Relaxed crystal structures

InZr2Se4 (P2/m), relaxed in r2SCAN+rVV10:
{"group": "P2/m", "cell": {"a": 6.504, "b": 3.745, "c": 8.009, "beta": 91.54}, "sites": [["In", "1a", 0, 0, 0], ["Zr", "1c", 0, 0, 0.5], ["Zr", "1h", 0.5, 0.5, 0.5], ["Se", "2m", 0.3274, 0, 0.2979], ["Se", "2n", 0.1743, 0.5, 0.7033]]}

ZrNi2Be3 (P6/mmm), relaxed in r2SCAN+rVV10:
{"group": "P6/mmm", "cell": {"a": 4.589, "c": 3.661}, "sites": [["Zr", "1a", 0, 0, 0], ["Ni", "2c", "1/3", "2/3", 0], ["Be", "3g", 0.5, 0, 0.5]]}

ZrTc2Zn (Fm-3m), relaxed in r2SCAN+rVV10:
{"group": "Fm-3m", "cell": {"a": 6.282}, "sites": [["Zr", "4a", 0, 0, 0], ["Zn", "4b", 0.5, 0.5, 0.5], ["Tc", "8c", 0.25, 0.25, 0.25]]}

ZrTaAsS (P3m1), relaxed in r2SCAN+rVV10:
{"group": "P3m1", "cell": {"a": 3.408, "c": 6.946}, "sites": [["Zr", "1a", 0, 0, 0], ["As", "1b", "1/3", "2/3", 0.2711], ["Ta", "1a", 0, 0, 0.513], ["S", "1b", "1/3", "2/3", 0.7445]]}

ZrCoBe (P63/mmc), relaxed in r2SCAN+rVV10:
{"group": "P6_3/mmc", "cell": {"a": 3.905, "c": 6.181}, "sites": [["Zr", "2a", 0, 0, 0], ["Co", "2c", "1/3", "2/3", 0.25], ["Be", "2d", "1/3", "2/3", 0.75]]}

ZrPd2Be3 (P6/mmm), relaxed in r2SCAN+rVV10:
{"group": "P6/mmm", "cell": {"a": 4.866, "c": 3.831}, "sites": [["Zr", "1a", 0, 0, 0], ["Pd", "2c", "1/3", "2/3", 0], ["Be", "3g", 0.5, 0, 0.5]]}

ZrNiAl2 (Cmcm), relaxed in r2SCAN+rVV10:
{"group": "Cmcm", "cell": {"a": 4.04, "b": 9.543, "c": 6.449}, "sites": [["Zr", "4c", 0, 0.4326, 0.25], ["Ni", "4c", 0, 0.7079, 0.25], ["Al", "8f", 0, 0.1422, 0.0497]]}

ZrRuSi2 (Cmcm), relaxed in r2SCAN:
{"group": "Cmcm", "cell": {"a": 4.062, "b": 9.699, "c": 6.199}, "sites": [["Zr", "4c", 0, 0.425, 0.25], ["Ru", "4c", 0, 0.708, 0.25], ["Si", "8f", 0, 0.1279, 0.0523]]}

ZrNi2Al4Si (I4/mmm), relaxed in r2SCAN+rVV10:
{"group": "I4/mmm", "cell": {"a": 3.947, "c": 14.47}, "sites": [["Zr", "2a", 0, 0, 0], ["Si", "2b", 0, 0, 0.5], ["Ni", "4e", 0, 0, 0.2397], ["Al", "8g", 0, 0.5, 0.149]]}
